Relaxed crystal structures

TbBi2O4Br (P4/mmm), relaxed in r2SCAN+rVV10:
{"group": "P4/mmm", "cell": {"a": 3.878, "c": 9.156}, "sites": [["Tb", "1a", 0, 0, 0], ["Bi", "2h", 0.5, 0.5, 0.2712], ["O", "4i", 0, 0.5, 0.1509], ["Br", "1b", 0, 0, 0.5]]}
